Relaxed structures from a DFT study of CCHCHCHCO adsorbed on Co(0001)

They can include metastable forms and reference structures, such as a clean host or a free molecule. Learned potentials proposed many of the starting structures, and made any amorphous part.

A slab (C5Co64H3O, net moment 101.2 μB), relaxed in rev-vdW-DF2 with the first 32 atoms held:
73
Lattice="9.913 0 0 -4.9565 8.5849 0 0 0 22.5" pbc="T T F"
Co 0 1.431 6
Co 2.478 1.431 6
Co 4.957 1.431 6
Co 7.435 1.431 6
Co -1.239 3.577 6
Co 1.239 3.577 6
Co 3.717 3.577 6
Co 6.196 3.577 6
Co -2.478 5.723 6
Co 0 5.723 6
Co 2.478 5.723 6
Co 4.957 5.723 6
Co -3.717 7.87 6
Co -1.239 7.87 6
Co 1.239 7.87 6
Co 3.717 7.87 6
Co 1.239 0.715 8.001
Co 3.717 0.715 8.001
Co 6.196 0.715 8.001
Co 8.674 0.715 8.001
Co 0 2.862 8.001
Co 2.478 2.862 8.001
Co 4.957 2.862 8.001
Co 7.435 2.862 8.001
Co -1.239 5.008 8.001
Co 1.239 5.008 8.001
Co 3.717 5.008 8.001
Co 6.196 5.008 8.001
Co -2.478 7.154 8.001
Co 0 7.154 8.001
Co 2.478 7.154 8.001
Co 4.957 7.154 8.001
Co 2.465 1.422 10.04
Co 4.962 1.424 10.02
Co 7.439 1.423 10.027
Co -1.238 3.568 10.016
Co 1.237 3.582 10.023
Co 3.726 3.576 10.022
Co 6.204 3.58 10.031
Co -2.479 5.716 9.993
Co 2.486 5.725 10.034
Co 4.969 5.729 10.025
Co -3.718 7.876 10.043
Co 3.716 7.871 10.035
Co 0.015 1.421 10.05
Co 0.003 5.748 10.056
Co -1.23 7.846 10.069
Co 1.225 7.859 10.057
Co 2.485 2.904 11.943
Co 6.211 0.722 11.962
Co 8.685 0.711 11.974
Co 3.724 0.769 11.958
Co 7.438 2.832 11.953
Co 0.009 2.86 11.954
Co 4.975 2.878 11.952
Co -1.181 4.955 11.958
Co 1.27 5.012 11.967
Co 3.735 5.012 11.966
Co 6.159 4.966 12.038
Co 2.491 7.151 11.975
Co 4.929 7.154 11.972
Co 1.235 0.72 12.091
Co -2.529 7.14 12.057
Co 0.069 7.153 12.191
C -2.484 5.643 13.179
C -1.831 8.139 13.471
O 2.539 0.707 13.733
C -1.385 5.303 14
C -0.629 7.693 14.143
C -0.365 6.309 14.26
H -1.354 4.381 14.589
H -0.039 8.416 14.714
H 0.517 6.001 14.827

A slab (C5Co64H3O, net moment 101.8 μB), relaxed in rev-vdW-DF2 with the first 32 atoms held:
73
Lattice="9.913 0 0 -4.9565 8.5849 0 0 0 22.5" pbc="T T F"
Co 0 1.431 6
Co 2.478 1.431 6
Co 4.957 1.431 6
Co 7.435 1.431 6
Co -1.239 3.577 6
Co 1.239 3.577 6
Co 3.717 3.577 6
Co 6.196 3.577 6
Co -2.478 5.723 6
Co 0 5.723 6
Co 2.478 5.723 6
Co 4.957 5.723 6
Co -3.717 7.87 6
Co -1.239 7.87 6
Co 1.239 7.87 6
Co 3.717 7.87 6
Co 1.239 0.715 8.001
Co 3.717 0.715 8.001
Co 6.196 0.715 8.001
Co 8.674 0.715 8.001
Co 0 2.862 8.001
Co 2.478 2.862 8.001
Co 4.957 2.862 8.001
Co 7.435 2.862 8.001
Co -1.239 5.008 8.001
Co 1.239 5.008 8.001
Co 3.717 5.008 8.001
Co 6.196 5.008 8.001
Co -2.478 7.154 8.001
Co 0 7.154 8.001
Co 2.478 7.154 8.001
Co 4.957 7.154 8.001
Co 4.964 1.435 10.044
Co 7.442 1.431 10.037
Co -1.239 3.568 10.029
Co 1.239 3.571 10.018
Co 3.737 3.568 10.039
Co -2.474 5.714 10.017
Co -0.001 5.724 10.033
Co 2.478 5.722 10.022
Co 4.965 5.729 10.024
Co -1.232 7.86 9.999
Co 1.235 7.874 10.026
Co 3.718 7.87 10.035
Co 0.021 1.42 10.059
Co 2.475 1.407 10.071
Co 6.186 3.566 10.051
Co -3.711 7.893 10.056
Co 3.716 5.051 11.946
Co 6.229 0.713 11.973
Co 8.665 0.715 11.977
Co -0.013 2.868 11.963
Co 2.474 2.92 11.956
Co 7.426 2.857 11.976
Co -1.237 4.978 11.955
Co 1.227 5.025 11.952
Co 6.189 5.004 11.954
Co -2.533 7.098 11.963
Co 0.044 7.113 12.039
Co 2.469 7.158 11.966
Co 4.93 7.16 11.97
Co 3.775 0.7 12.066
Co 4.96 2.861 12.091
Co 1.176 0.714 12.187
C -1.228 7.785 13.186
C 3.054 1.695 13.472
O 3.618 2.863 13.725
C -2.322 7.439 14.01
C 1.862 1.236 14.155
C -3.342 8.438 14.282
H -2.35 6.511 14.589
H 1.263 1.956 14.722
H -4.222 8.124 14.849

A slab (C5Co64H3O, net moment 101.2 μB), relaxed in rev-vdW-DF2 with the first 32 atoms held:
73
Lattice="9.913 0 0 -4.9565 8.5849 0 0 0 22.5" pbc="T T F"
Co 0 1.431 6
Co 2.478 1.431 6
Co 4.957 1.431 6
Co 7.435 1.431 6
Co -1.239 3.577 6
Co 1.239 3.577 6
Co 3.717 3.577 6
Co 6.196 3.577 6
Co -2.478 5.723 6
Co 0 5.723 6
Co 2.478 5.723 6
Co 4.957 5.723 6
Co -3.717 7.87 6
Co -1.239 7.87 6
Co 1.239 7.87 6
Co 3.717 7.87 6
Co 1.239 0.715 8.001
Co 3.717 0.715 8.001
Co 6.196 0.715 8.001
Co 8.674 0.715 8.001
Co 0 2.862 8.001
Co 2.478 2.862 8.001
Co 4.957 2.862 8.001
Co 7.435 2.862 8.001
Co -1.239 5.008 8.001
Co 1.239 5.008 8.001
Co 3.717 5.008 8.001
Co 6.196 5.008 8.001
Co -2.478 7.154 8.001
Co 0 7.154 8.001
Co 2.478 7.154 8.001
Co 4.957 7.154 8.001
Co 0.001 1.423 10.017
Co 2.476 1.436 10.023
Co 4.964 1.431 10.022
Co 7.443 1.434 10.031
Co -1.24 3.57 9.994
Co 3.725 3.579 10.034
Co 6.208 3.584 10.025
Co -2.479 5.731 10.043
Co 4.954 5.725 10.036
Co -1.252 7.861 10.039
Co 1.244 7.864 10.02
Co 3.721 7.863 10.027
Co 1.242 3.602 10.057
Co 0.009 5.7 10.069
Co 2.463 5.713 10.058
Co -3.703 7.861 10.05
Co 3.724 0.759 11.943
Co 1.247 0.715 11.954
Co 6.214 0.733 11.952
Co 8.677 0.686 11.953
Co 0.057 2.81 11.961
Co 7.398 2.821 12.038
Co 2.508 2.867 11.967
Co 4.974 2.866 11.966
Co 3.73 5.005 11.976
Co 6.167 5.009 11.972
Co 0.006 7.21 11.958
Co 2.493 7.161 11.962
Co 4.967 7.151 11.973
Co -1.29 4.996 12.058
Co -2.484 7.16 12.09
Co 1.306 5.008 12.194
C -1.247 3.499 13.18
C -0.596 5.997 13.47
O -1.183 7.15 13.731
C -0.151 3.162 14.005
C 0.604 5.551 14.148
C 0.867 4.168 14.268
H -0.121 2.24 14.594
H 1.195 6.276 14.717
H 1.749 3.861 14.836

A slab (C5Co64H3O, net moment 101.8 μB), relaxed in rev-vdW-DF2 with the first 32 atoms held:
73
Lattice="9.913 0 0 -4.9565 8.5849 0 0 0 22.5" pbc="T T F"
Co 0 1.431 6
Co 2.478 1.431 6
Co 4.957 1.431 6
Co 7.435 1.431 6
Co -1.239 3.577 6
Co 1.239 3.577 6
Co 3.717 3.577 6
Co 6.196 3.577 6
Co -2.478 5.723 6
Co 0 5.723 6
Co 2.478 5.723 6
Co 4.957 5.723 6
Co -3.717 7.87 6
Co -1.239 7.87 6
Co 1.239 7.87 6
Co 3.717 7.87 6
Co 1.239 0.715 8.001
Co 3.717 0.715 8.001
Co 6.196 0.715 8.001
Co 8.674 0.715 8.001
Co 0 2.862 8.001
Co 2.478 2.862 8.001
Co 4.957 2.862 8.001
Co 7.435 2.862 8.001
Co -1.239 5.008 8.001
Co 1.239 5.008 8.001
Co 3.717 5.008 8.001
Co 6.196 5.008 8.001
Co -2.478 7.154 8.001
Co 0 7.154 8.001
Co 2.478 7.154 8.001
Co 4.957 7.154 8.001
Co -0.003 1.428 10.039
Co 2.486 1.433 10.022
Co 4.969 1.443 10.046
Co 7.442 1.415 10.02
Co 1.253 3.586 10
Co 6.2 3.561 10.034
Co 2.477 5.726 10.029
Co 4.96 5.726 10.013
Co -3.711 7.863 10.022
Co -1.231 7.871 10.029
Co 1.237 7.862 10.027
Co 3.723 7.863 10.01
Co -1.24 3.595 10.071
Co 3.741 3.569 10.052
Co -2.459 5.709 10.066
Co -0.015 5.711 10.059
Co 2.493 2.86 11.948
Co 3.689 5.044 11.946
Co 4.955 7.18 11.948
Co 1.265 0.696 11.957
Co 3.726 0.729 11.965
Co 6.186 0.695 11.968
Co 0.083 2.879 11.972
Co 1.25 5.025 11.961
Co 6.164 5.039 11.952
Co -2.471 7.176 11.966
Co -0.008 7.17 11.973
Co 2.475 7.176 11.966
Co 8.685 0.683 12.055
Co 7.464 2.786 12.076
Co 4.936 2.869 12.092
Co -1.222 5.051 12.197
C -1.144 2.091 13.234
C 6.942 3.902 13.477
O 5.642 3.972 13.706
C -0.3 2.887 14.035
C -2.008 4.714 14.184
C -0.675 4.266 14.306
H 0.531 2.465 14.61
H -2.352 5.585 14.75
H 0.028 4.883 14.871

A slab (C5Co64H3O, net moment 101.4 μB), relaxed in rev-vdW-DF2 with the first 32 atoms held:
73
Lattice="9.913 0 0 -4.9565 8.5849 0 0 0 22.5" pbc="T T F"
Co 0 1.431 6
Co 2.478 1.431 6
Co 4.957 1.431 6
Co 7.435 1.431 6
Co -1.239 3.577 6
Co 1.239 3.577 6
Co 3.717 3.577 6
Co 6.196 3.577 6
Co -2.478 5.723 6
Co 0 5.723 6
Co 2.478 5.723 6
Co 4.957 5.723 6
Co -3.717 7.87 6
Co -1.239 7.87 6
Co 1.239 7.87 6
Co 3.717 7.87 6
Co 1.239 0.715 8.001
Co 3.717 0.715 8.001
Co 6.196 0.715 8.001
Co 8.674 0.715 8.001
Co 0 2.862 8.001
Co 2.478 2.862 8.001
Co 4.957 2.862 8.001
Co 7.435 2.862 8.001
Co -1.239 5.008 8.001
Co 1.239 5.008 8.001
Co 3.717 5.008 8.001
Co 6.196 5.008 8.001
Co -2.478 7.154 8.001
Co 0 7.154 8.001
Co 2.478 7.154 8.001
Co 4.957 7.154 8.001
Co 0.006 1.44 10.035
Co 2.484 1.425 10.027
Co 4.968 1.429 10.03
Co 7.446 1.438 10.034
Co 1.237 3.572 10.029
Co 3.722 3.573 10.029
Co 6.208 3.574 10.039
Co -0.009 5.717 10.036
Co 2.485 5.723 10.024
Co 4.973 5.708 10.022
Co -3.712 7.87 10.034
Co -1.24 7.868 10.032
Co 1.244 7.866 10.029
Co 3.73 7.862 10.031
Co -1.235 3.585 10.071
Co -2.47 5.723 10.054
Co 2.497 2.875 11.95
Co 3.742 0.73 11.961
Co 6.194 0.714 11.973
Co 8.641 0.683 11.953
Co 1.246 0.764 12.01
Co 0.012 2.888 12.028
Co 4.965 2.858 11.969
Co 1.252 5.02 11.95
Co 3.713 5.002 11.967
Co 6.174 4.987 11.976
Co 2.476 7.145 11.964
Co 4.927 7.09 12.008
Co -2.454 7.164 12.043
Co -0.004 7.169 11.961
Co 7.424 2.825 12.059
Co -1.262 5.068 12.066
C -3.753 7.832 13.201
C -1.356 3.359 13.555
H 8.822 0.616 13.743
C -0.114 1.211 13.753
O -1.594 4.579 13.937
C 1.063 0.4 14.017
C -0.254 2.602 14.085
H 1.826 0.728 14.731
H 0.437 3.091 14.781
